Relaxed structures from a DFT study of NH3 adsorbed on bare Ru(10-10)

They can include metastable forms and reference structures, such as a clean host or a free molecule. Learned potentials proposed many of the starting structures, and made any amorphous part.

A slab (H3NRu64), relaxed in r2SCAN+rVV10 with the first 32 atoms held:
68
Lattice="10.788 0 0 -5.394 8.5036 0 0 0 25" pbc="T T F"
Ru 0 1.063 5
Ru 2.697 1.063 5
Ru 5.394 1.063 5
Ru 8.091 1.063 5
Ru -2.697 5.315 5
Ru 0 5.315 5
Ru 2.697 5.315 5
Ru 5.394 5.315 5
Ru -1.349 3.189 5.779
Ru 1.349 3.189 5.779
Ru 4.045 3.189 5.779
Ru 6.743 3.189 5.779
Ru -4.045 7.441 5.779
Ru -1.349 7.441 5.779
Ru 1.349 7.441 5.779
Ru 4.045 7.441 5.779
Ru 1.349 1.063 7.336
Ru 4.045 1.063 7.336
Ru 6.743 1.063 7.336
Ru 9.44 1.063 7.336
Ru -1.349 5.315 7.336
Ru 1.349 5.315 7.336
Ru 4.045 5.315 7.336
Ru 6.743 5.315 7.336
Ru 0 3.189 8.114
Ru 2.697 3.189 8.114
Ru 5.394 3.189 8.114
Ru 8.091 3.189 8.114
Ru -2.697 7.441 8.114
Ru 0 7.441 8.114
Ru 2.697 7.441 8.114
Ru 5.394 7.441 8.114
Ru 0 1.056 9.704
Ru 2.696 1.065 9.706
Ru 5.394 1.062 9.704
Ru 8.092 1.065 9.706
Ru -2.698 5.313 9.706
Ru 0 5.317 9.703
Ru 2.698 5.313 9.706
Ru 5.394 5.322 9.704
Ru -1.345 3.189 10.469
Ru 1.345 3.189 10.469
Ru 4.049 3.19 10.47
Ru 6.739 3.19 10.47
Ru -4.042 7.442 10.472
Ru -1.356 7.441 10.475
Ru 1.356 7.441 10.475
Ru 4.042 7.442 10.472
Ru 1.351 1.064 12.015
Ru 4.049 1.068 12.019
Ru 6.739 1.068 12.019
Ru 9.437 1.064 12.015
Ru -1.343 5.309 12.018
Ru 1.343 5.309 12.018
Ru 4.045 5.318 12.017
Ru 6.743 5.318 12.017
Ru 0 3.183 12.689
Ru 2.697 3.189 12.688
Ru 5.394 3.194 12.689
Ru 8.091 3.188 12.688
Ru -2.673 7.437 12.681
Ru 0 7.442 12.684
Ru 2.673 7.437 12.681
Ru 5.395 7.441 12.737
N 5.393 7.547 14.916
H -4.562 8.022 15.248
H 4.584 8.067 15.241
H 5.365 6.613 15.311

A slab (H3NRu64), relaxed in r2SCAN+rVV10 with the first 32 atoms held:
68
Lattice="10.788 0 0 -5.394 8.5036 0 0 0 25" pbc="T T F"
Ru 0 1.063 5
Ru 2.697 1.063 5
Ru 5.394 1.063 5
Ru 8.091 1.063 5
Ru -2.697 5.315 5
Ru 0 5.315 5
Ru 2.697 5.315 5
Ru 5.394 5.315 5
Ru -1.349 3.189 5.779
Ru 1.349 3.189 5.779
Ru 4.045 3.189 5.779
Ru 6.743 3.189 5.779
Ru -4.045 7.441 5.779
Ru -1.349 7.441 5.779
Ru 1.349 7.441 5.779
Ru 4.045 7.441 5.779
Ru 1.349 1.063 7.336
Ru 4.045 1.063 7.336
Ru 6.743 1.063 7.336
Ru 9.44 1.063 7.336
Ru -1.349 5.315 7.336
Ru 1.349 5.315 7.336
Ru 4.045 5.315 7.336
Ru 6.743 5.315 7.336
Ru 0 3.189 8.114
Ru 2.697 3.189 8.114
Ru 5.394 3.189 8.114
Ru 8.091 3.189 8.114
Ru -2.697 7.441 8.114
Ru 0 7.441 8.114
Ru 2.697 7.441 8.114
Ru 5.394 7.441 8.114
Ru 0.001 1.065 9.706
Ru 2.697 1.056 9.704
Ru 5.393 1.065 9.706
Ru 8.091 1.061 9.703
Ru -2.697 5.322 9.704
Ru -0.001 5.313 9.706
Ru 2.697 5.317 9.703
Ru 5.395 5.313 9.706
Ru -1.352 3.189 10.469
Ru 1.352 3.188 10.469
Ru 4.042 3.189 10.469
Ru 6.746 3.19 10.469
Ru -4.05 7.441 10.471
Ru -1.345 7.441 10.473
Ru 1.341 7.441 10.475
Ru 4.052 7.441 10.475
Ru 1.348 1.061 12.017
Ru 4.048 1.063 12.016
Ru 6.747 1.069 12.018
Ru 9.435 1.068 12.019
Ru -1.346 5.315 12.016
Ru 1.353 5.31 12.018
Ru 4.041 5.31 12.019
Ru 6.742 5.317 12.017
Ru 0.001 3.188 12.688
Ru 2.697 3.184 12.689
Ru 5.395 3.19 12.688
Ru 8.091 3.195 12.689
Ru -2.7 7.441 12.737
Ru 0.023 7.441 12.682
Ru 2.696 7.441 12.685
Ru 5.37 7.441 12.68
N -2.665 7.436 14.919
H -2.172 6.614 15.252
H -3.604 7.423 15.303
H -2.191 8.267 15.257

A slab (H3NRu64), relaxed in r2SCAN+rVV10 with the first 32 atoms held:
68
Lattice="10.788 0 0 -5.394 8.5036 0 0 0 25" pbc="T T F"
Ru 0 1.063 5
Ru 2.697 1.063 5
Ru 5.394 1.063 5
Ru 8.091 1.063 5
Ru -2.697 5.315 5
Ru 0 5.315 5
Ru 2.697 5.315 5
Ru 5.394 5.315 5
Ru -1.349 3.189 5.779
Ru 1.349 3.189 5.779
Ru 4.045 3.189 5.779
Ru 6.743 3.189 5.779
Ru -4.045 7.441 5.779
Ru -1.349 7.441 5.779
Ru 1.349 7.441 5.779
Ru 4.045 7.441 5.779
Ru 1.349 1.063 7.336
Ru 4.045 1.063 7.336
Ru 6.743 1.063 7.336
Ru 9.44 1.063 7.336
Ru -1.349 5.315 7.336
Ru 1.349 5.315 7.336
Ru 4.045 5.315 7.336
Ru 6.743 5.315 7.336
Ru 0 3.189 8.114
Ru 2.697 3.189 8.114
Ru 5.394 3.189 8.114
Ru 8.091 3.189 8.114
Ru -2.697 7.441 8.114
Ru 0 7.441 8.114
Ru 2.697 7.441 8.114
Ru 5.394 7.441 8.114
Ru -0.001 1.065 9.706
Ru 2.697 1.061 9.703
Ru 5.395 1.065 9.706
Ru 8.091 1.056 9.704
Ru -2.697 5.317 9.704
Ru 0.001 5.313 9.706
Ru 2.697 5.322 9.704
Ru 5.393 5.313 9.706
Ru -1.352 3.188 10.47
Ru 1.352 3.189 10.469
Ru 4.043 3.189 10.469
Ru 6.746 3.188 10.47
Ru -4.053 7.441 10.475
Ru -1.341 7.441 10.475
Ru 1.345 7.44 10.472
Ru 4.049 7.44 10.472
Ru 1.354 1.069 12.018
Ru 4.041 1.069 12.018
Ru 6.742 1.061 12.017
Ru 9.44 1.06 12.017
Ru -1.352 5.31 12.019
Ru 1.346 5.314 12.015
Ru 4.048 5.315 12.015
Ru 6.746 5.31 12.019
Ru 0 3.189 12.688
Ru 2.697 3.196 12.689
Ru 5.394 3.19 12.688
Ru 8.091 3.184 12.689
Ru -2.697 7.44 12.684
Ru -0.024 7.444 12.681
Ru 2.697 7.44 12.737
Ru 5.418 7.444 12.681
N 2.688 7.343 14.916
H 1.89 6.807 15.241
H 3.531 6.889 15.256
H 2.638 8.278 15.307

A slab (H3NRu64), relaxed in rev-vdW-DF2 with the first 32 atoms held:
68
Lattice="10.8452 0 0 -5.4226 8.5487 0 0 0 25.1325" pbc="T T F"
Ru 0 1.069 5.027
Ru 2.711 1.069 5.027
Ru 5.423 1.069 5.027
Ru 8.134 1.069 5.027
Ru -2.711 5.343 5.027
Ru 0 5.343 5.027
Ru 2.711 5.343 5.027
Ru 5.423 5.343 5.027
Ru -1.356 3.206 5.81
Ru 1.356 3.206 5.81
Ru 4.066 3.206 5.81
Ru 6.779 3.206 5.81
Ru -4.066 7.48 5.81
Ru -1.356 7.48 5.81
Ru 1.356 7.48 5.81
Ru 4.066 7.48 5.81
Ru 1.356 1.069 7.375
Ru 4.066 1.069 7.375
Ru 6.779 1.069 7.375
Ru 9.49 1.069 7.375
Ru -1.356 5.343 7.375
Ru 1.356 5.343 7.375
Ru 4.066 5.343 7.375
Ru 6.779 5.343 7.375
Ru 0 3.206 8.157
Ru 2.711 3.206 8.157
Ru 5.423 3.206 8.157
Ru 8.134 3.206 8.157
Ru -2.711 7.48 8.157
Ru 0 7.48 8.157
Ru 2.711 7.48 8.157
Ru 5.423 7.48 8.157
Ru 0 5.345 9.749
Ru 0 1.062 9.751
Ru 2.711 1.07 9.752
Ru 5.423 1.067 9.75
Ru 8.135 1.07 9.752
Ru -2.712 5.341 9.752
Ru 2.712 5.341 9.752
Ru 5.423 5.349 9.751
Ru -1.353 3.206 10.519
Ru 1.353 3.206 10.519
Ru 4.07 3.207 10.519
Ru 6.775 3.207 10.519
Ru -4.064 7.481 10.524
Ru -1.364 7.481 10.524
Ru 1.363 7.481 10.523
Ru 4.064 7.481 10.524
Ru 1.359 1.07 12.074
Ru 4.071 1.073 12.078
Ru 6.774 1.073 12.078
Ru 9.487 1.069 12.075
Ru -1.351 5.338 12.077
Ru 1.351 5.338 12.077
Ru 4.066 5.345 12.076
Ru 6.779 5.345 12.076
Ru -2.686 7.477 12.747
Ru 0 7.481 12.748
Ru 2.686 7.477 12.746
Ru 0 3.2 12.754
Ru 2.711 3.206 12.753
Ru 5.423 3.211 12.754
Ru 8.134 3.206 12.753
Ru 5.422 7.482 12.8
N 5.425 7.581 14.987
H 4.561 8.014 15.326
H -4.63 8.145 15.316
H 5.501 6.639 15.382

A slab (H3NRu64), relaxed in vdW-DF2 with the first 32 atoms held:
68
Lattice="11.1785 0 0 -5.5893 8.8114 0 0 0 25.905" pbc="T T F"
Ru 0 1.101 5.181
Ru 2.795 1.101 5.181
Ru 5.589 1.101 5.181
Ru 8.384 1.101 5.181
Ru -2.795 5.507 5.181
Ru 0 5.507 5.181
Ru 2.795 5.507 5.181
Ru 5.589 5.507 5.181
Ru -1.398 3.304 5.988
Ru 1.398 3.304 5.988
Ru 4.191 3.304 5.988
Ru 6.987 3.304 5.988
Ru -4.191 7.71 5.988
Ru -1.398 7.71 5.988
Ru 1.398 7.71 5.988
Ru 4.191 7.71 5.988
Ru 1.398 1.101 7.602
Ru 4.191 1.101 7.602
Ru 6.987 1.101 7.602
Ru 9.782 1.101 7.602
Ru -1.398 5.507 7.602
Ru 1.398 5.507 7.602
Ru 4.191 5.507 7.602
Ru 6.987 5.507 7.602
Ru 0 3.304 8.408
Ru 2.795 3.304 8.408
Ru 5.589 3.304 8.408
Ru 8.384 3.304 8.408
Ru -2.795 7.71 8.408
Ru 0 7.71 8.408
Ru 2.795 7.71 8.408
Ru 5.589 7.71 8.408
Ru 0 5.51 10.05
Ru 0 1.095 10.053
Ru 2.793 1.103 10.053
Ru 5.589 1.099 10.05
Ru 8.386 1.103 10.053
Ru -2.796 5.506 10.053
Ru 2.796 5.506 10.053
Ru 5.589 5.514 10.053
Ru -1.395 3.304 10.84
Ru 1.395 3.304 10.839
Ru 4.195 3.306 10.84
Ru 6.984 3.306 10.84
Ru -1.407 7.71 10.845
Ru 1.407 7.71 10.845
Ru -4.191 7.71 10.851
Ru 4.191 7.71 10.851
Ru 1.402 1.103 12.455
Ru 4.197 1.107 12.458
Ru 6.982 1.107 12.458
Ru 9.777 1.103 12.455
Ru -1.392 5.501 12.458
Ru 1.392 5.501 12.458
Ru 4.19 5.508 12.457
Ru 6.989 5.507 12.457
Ru 0 3.299 13.145
Ru 2.795 3.305 13.144
Ru 5.589 3.309 13.145
Ru 8.383 3.305 13.144
Ru -2.764 7.708 13.136
Ru 0 7.711 13.138
Ru 2.764 7.708 13.136
Ru 5.589 7.713 13.197
N 5.594 7.762 15.476
H 5.635 6.815 15.85
H 4.752 8.212 15.831
H -4.779 8.28 15.823

A slab (H3NRu64), relaxed in RPBE with the first 32 atoms held:
68
Lattice="10.939 0 0 -5.4695 8.6226 0 0 0 25.35" pbc="T T F"
Ru 0 1.078 5.07
Ru 2.735 1.078 5.07
Ru 5.47 1.078 5.07
Ru 8.204 1.078 5.07
Ru -2.735 5.389 5.07
Ru 0 5.389 5.07
Ru 2.735 5.389 5.07
Ru 5.47 5.389 5.07
Ru -1.368 3.234 5.86
Ru 1.368 3.234 5.86
Ru 4.102 3.234 5.86
Ru 6.837 3.234 5.86
Ru -4.102 7.545 5.86
Ru -1.368 7.545 5.86
Ru 1.368 7.545 5.86
Ru 4.102 7.545 5.86
Ru 1.368 1.078 7.439
Ru 4.102 1.078 7.439
Ru 6.837 1.078 7.439
Ru 9.572 1.078 7.439
Ru -1.368 5.389 7.439
Ru 1.368 5.389 7.439
Ru 4.102 5.389 7.439
Ru 6.837 5.389 7.439
Ru 0 3.234 8.228
Ru 2.735 3.234 8.228
Ru 5.47 3.234 8.228
Ru 8.204 3.234 8.228
Ru -2.735 7.545 8.228
Ru 0 7.545 8.228
Ru 2.735 7.545 8.228
Ru 5.47 7.545 8.228
Ru 0 1.071 9.837
Ru 2.734 1.079 9.838
Ru 5.47 1.076 9.835
Ru 8.206 1.079 9.838
Ru -2.736 5.388 9.838
Ru 0 5.391 9.835
Ru 2.736 5.388 9.838
Ru 5.47 5.396 9.837
Ru -1.365 3.233 10.611
Ru 1.365 3.233 10.611
Ru 4.105 3.234 10.612
Ru 6.834 3.235 10.612
Ru -4.1 7.545 10.619
Ru -1.374 7.545 10.616
Ru 1.375 7.545 10.617
Ru 4.101 7.545 10.62
Ru 1.369 1.076 12.181
Ru 4.106 1.082 12.183
Ru 6.833 1.083 12.182
Ru 9.569 1.078 12.18
Ru -1.363 5.384 12.182
Ru 1.362 5.384 12.182
Ru 4.101 5.39 12.181
Ru 6.837 5.392 12.182
Ru -0.001 3.228 12.859
Ru 2.735 3.233 12.858
Ru 5.469 3.238 12.859
Ru 8.204 3.234 12.858
Ru -2.707 7.542 12.852
Ru 0 7.545 12.854
Ru 2.708 7.543 12.852
Ru 5.471 7.547 12.919
N 5.444 7.591 15.157
H 5.147 6.685 15.526
H -4.572 7.805 15.539
H 4.794 8.306 15.488
